Relaxed structures from a DFT study of the aqueous equilibrium [Cu(H2O)4]⁺ + C3H6NO3⁻ ⇌ [Cu(C3H6NO3)(H2O)2] + 2 H2O; ligand, in any protonation state: L-serinate

They can include metastable forms and fragments. Learned potentials proposed many of the starting structures.

A dissolved species (3 C, 1 Cu, 8 H, 1 N and 4 O atoms, singlet), relaxed in B3LYP-D4 in a continuum of water:
17
pbc="F F F"
Cu 0.299 2.041 -0.136
N 0.206 0.294 -1.042
C -0.368 -0.735 -0.151
C -0.006 -2.15 -0.627
O -0.668 -3.154 0.126
C 0.024 -0.485 1.326
O 0.371 0.682 1.661
O -0.068 -1.464 2.114
H -0.313 0.317 -1.923
H 1.168 0.039 -1.292
H -1.465 -0.626 -0.185
H 1.093 -2.275 -0.574
H -0.308 -2.263 -1.679
O 0.442 3.933 0.349
H -0.539 -2.883 1.063
H 0.103 4.162 1.231
H 0.029 4.566 -0.262

A dissolved species (3 C, 1 Cu, 10 H, 1 N and 5 O atoms, singlet), relaxed in B3LYP-D4 in a continuum of water:
20
pbc="F F F"
Cu -0.223 -1.374 -0.456
N 0.246 0.328 -1.357
C -0.02 1.53 -0.534
C -1.397 1.416 0.126
O -1.512 0.263 0.962
C 1.106 1.796 0.494
O 0.964 2.815 1.213
O 2.089 1.001 0.536
H 1.236 0.308 -1.612
H -0.271 0.411 -2.237
H -0.048 2.428 -1.176
H -1.611 2.334 0.693
H -2.161 1.305 -0.657
O 1.519 -1.583 1.098
O -1.035 -3.157 -0.053
H -1.479 -3.6 -0.794
H 2.213 -2.165 0.752
H -0.408 -3.81 0.298
H 1.832 -0.663 0.907
H -1.042 0.417 1.796

A dissolved species (3 C, 1 Cu, 12 H, 1 N and 6 O atoms, singlet), relaxed in B3LYP-D4 in a continuum of water:
23
pbc="F F F"
Cu 1.268 -0.689 0.009
N 0.12 0.101 1.444
C -1.145 0.795 1.107
C -0.924 2.055 0.261
O -0.866 1.814 -1.147
C -2.168 -0.177 0.476
O -3.049 0.33 -0.266
O -2.07 -1.402 0.767
H 0.684 0.731 2.021
H -0.111 -0.688 2.055
H -1.622 1.135 2.046
H -1.735 2.77 0.471
H 0.026 2.529 0.545
O 0 -2.6 -0.583
O 1.111 0.223 -2.03
O 3.124 -1.582 -0.37
H -1.719 1.404 -1.385
H 0.327 -3.369 -0.092
H -0.789 -2.292 -0.077
H 0.405 0.877 -1.792
H 1.891 0.753 -2.251
H 3.871 -1.18 0.102
H 3.371 -1.54 -1.309

A dissolved species (3 C, 1 Cu, 8 H, 1 N and 4 O atoms, singlet), relaxed in B3LYP-D4 in a continuum of water:
17
pbc="F F F"
Cu -0.634 1.512 0.654
N -0.966 -0.426 0.595
C 0.272 -1.151 0.238
C 0.433 -1.188 -1.28
O -0.687 -1.874 -1.835
C 1.522 -0.483 0.862
O 2.544 -1.197 0.982
O 1.437 0.742 1.172
H -1.27 -0.709 1.531
H -1.718 -0.712 -0.037
H 0.225 -2.188 0.607
H 1.374 -1.706 -1.527
H 0.484 -0.158 -1.674
O -0.694 3.47 0.582
H -1.558 3.88 0.751
H -0.694 -1.734 -2.794
H -0.07 3.923 1.173

A dissolved species (3 C, 1 Cu, 10 H, 1 N and 5 O atoms, singlet), relaxed in B3LYP-D4 in a continuum of water:
20
pbc="F F F"
Cu -0.218 -1.376 -0.453
N 0.242 0.323 -1.363
C -0.027 1.527 -0.545
C -1.404 1.411 0.116
O -1.516 0.261 0.955
C 1.097 1.802 0.482
O 0.953 2.824 1.195
O 2.083 1.011 0.526
H 1.232 0.306 -1.619
H -0.276 0.4 -2.243
H -0.059 2.422 -1.191
H -1.62 2.33 0.681
H -2.168 1.297 -0.667
O 1.516 -1.566 1.115
O -1.021 -3.163 -0.044
H -1.404 -3.642 -0.796
H 2.213 -2.149 0.777
H -0.404 -3.788 0.372
H 1.827 -0.647 0.914
H -1.047 0.418 1.789

A dissolved species with 12 outer waters (3 C, 1 Cu, 32 H, 1 N and 16 O atoms, singlet), relaxed in B3LYP-D4 in a continuum of water:
53
pbc="F F F"
Cu -1.144 0.281 0.959
N -0.819 -1.566 0.427
C 0.613 -1.796 0.159
C 1.012 -1.211 -1.211
O 0.184 -1.692 -2.26
C 1.49 -1.12 1.223
O 2.696 -1.48 1.294
O 0.976 -0.198 1.916
H -1.119 -2.195 1.186
H -1.359 -1.856 -0.392
H 0.832 -2.875 0.157
H 2.051 -1.5 -1.422
H 0.959 -0.111 -1.175
O -1.538 2.141 1.203
H -2.407 2.598 1.022
H -0.532 -1.025 -2.431
H -0.936 2.743 1.723
O -2.664 4.371 -1.83
H -1.879 3.773 -1.848
H -3.16 4.166 -2.638
O -0.649 2.531 -1.495
H 0.339 2.61 -1.472
H -0.902 2.417 -0.555
O -1.651 0.246 -2.646
H -1.271 1.068 -2.244
H -2.436 0.054 -2.11
O 2.063 2.619 -1.216
H 2.171 2.467 -0.242
H 2.463 3.486 -1.382
O 2.255 2.152 1.481
H 3.159 1.849 1.72
H 1.723 1.333 1.637
O -1.615 -3.764 2.307
H -1.982 -4.157 1.477
H -2.389 -3.575 2.857
O -3.772 3.364 0.472
H -3.456 3.785 -0.368
H -4.049 4.1 1.039
O -0.627 -4.291 -2.015
H -0.891 -4.595 -2.896
H -0.357 -3.346 -2.135
O 4.434 0.515 2.115
H 3.845 -0.236 1.853
H 5.189 0.464 1.509
O -2.513 -4.767 -0.096
H -1.857 -4.561 -0.81
H -3.329 -4.32 -0.37
O 0.218 3.667 2.517
H 0.235 4.576 2.179
H 1.063 3.259 2.21
O 3.764 -3.516 -0.189
H 4.215 -4.082 0.454
H 3.353 -2.798 0.353

A dissolved species with 12 outer waters (3 C, 1 Cu, 34 H, 1 N and 17 O atoms, singlet), relaxed in B3LYP-D4 in a continuum of water:
56
pbc="F F F"
Cu -1.261 -1.163 -1.259
N -1.232 0.414 -2.458
C -1.366 1.729 -1.792
C -2.457 1.668 -0.709
O -2.155 0.732 0.314
C -0.041 2.236 -1.204
O -0.023 3.437 -0.831
O 0.942 1.444 -1.105
H -0.375 0.396 -3.016
H -1.998 0.323 -3.13
H -1.685 2.492 -2.521
H -2.607 2.674 -0.29
H -3.397 1.349 -1.184
O 0.658 -1.065 -0.05
O -1.897 -2.913 -0.523
H -2.39 -3.493 -1.168
H 1.38 -1.615 -0.439
H -1.191 -3.458 -0.142
H 0.831 -0.15 -0.371
H -1.556 1.135 1.001
O -0.631 1.661 2.312
H -0.107 0.844 2.494
H 0.03 2.366 2.118
O -1.709 -1.901 3.614
H -1.711 -2.858 3.765
H -2.333 -1.759 2.857
O -3.355 -1.463 1.453
H -3.043 -0.609 1.071
H -2.992 -2.122 0.827
O 3.049 1.863 0.558
H 2.328 1.741 -0.114
H 3.834 2.131 0.059
O 3.349 -0.194 2.387
H 3.244 0.541 1.739
H 2.432 -0.449 2.622
O -3.29 -4.338 -2.287
H -2.759 -4.63 -3.046
H -3.675 -5.153 -1.929
O 4.528 -2.116 0.872
H 4.647 -2.907 1.419
H 4.095 -1.448 1.469
O 1.181 3.682 1.628
H 1.989 3.157 1.452
H 0.771 3.733 0.732
O 2.763 -2.398 -1.158
H 3.446 -2.371 -0.435
H 2.675 -3.328 -1.415
O 0.613 -0.785 2.638
H -0.159 -1.262 3.028
H 0.59 -0.981 1.668
O 2.405 -0.195 -2.919
H 2.571 -0.979 -2.357
H 1.861 0.39 -2.356
O -2.001 5.285 -1.254
H -1.514 6.08 -1.517
H -1.303 4.599 -1.118

A dissolved species with 12 outer waters (3 C, 1 Cu, 36 H, 1 N and 18 O atoms, singlet), relaxed in B3LYP-D4 in a continuum of water:
59
pbc="F F F"
Cu 1.255 0.71 0.929
N -0.142 1.773 1.824
C -1.194 2.504 1.066
C -0.655 3.728 0.321
O 0.077 3.434 -0.867
C -1.928 1.489 0.168
O -1.825 1.582 -1.084
O -2.572 0.577 0.761
H 0.338 2.451 2.424
H -0.587 1.119 2.481
H -1.939 2.887 1.785
H -1.515 4.372 0.073
H 0.009 4.299 0.988
O -1.345 -1.964 0.591
O 1.974 1.554 -0.979
O 2.558 -0.837 1.023
H -0.503 2.814 -1.363
H -0.598 -2.112 1.216
H -1.686 -1.068 0.793
H 1.516 2.426 -0.96
H 2.947 1.669 -1.001
H 3.405 -0.482 1.407
H 2.813 -1.157 0.118
O 4.684 0.939 -0.966
H 4.374 0.057 -1.277
H 5.387 1.207 -1.577
O -3.766 -1.897 -2.701
H -3.751 -2.866 -2.708
H -2.83 -1.629 -2.531
O 3.357 -1.442 -1.487
H 3.665 -2.317 -1.767
H 2.593 -1.202 -2.074
O -3.876 -2.74 1.632
H -2.944 -2.703 1.33
H -4.326 -2.163 0.969
O -4.716 -0.862 -0.268
H -4.444 -1.245 -1.133
H -3.95 -0.305 0.004
O 1.292 -0.328 -2.824
H 0.387 -0.635 -2.567
H 1.47 0.439 -2.226
O -1.251 -0.98 -2.013
H -1.16 -1.437 -1.145
H -1.522 -0.065 -1.76
O 0.722 -2.318 2.395
H 1.503 -1.903 1.958
H 0.999 -3.205 2.666
O -0.637 -0.439 4.03
H -1.586 -0.516 3.779
H -0.174 -1.121 3.502
O -3.298 -0.413 3.212
H -3.051 0.104 2.411
H -3.564 -1.279 2.833
O 4.851 0.389 1.727
H 4.976 0.648 0.782
H 5.617 -0.164 1.944
O 1.332 0.52 -5.444
H 1.325 0.2 -4.509
H 1.909 -0.102 -5.912
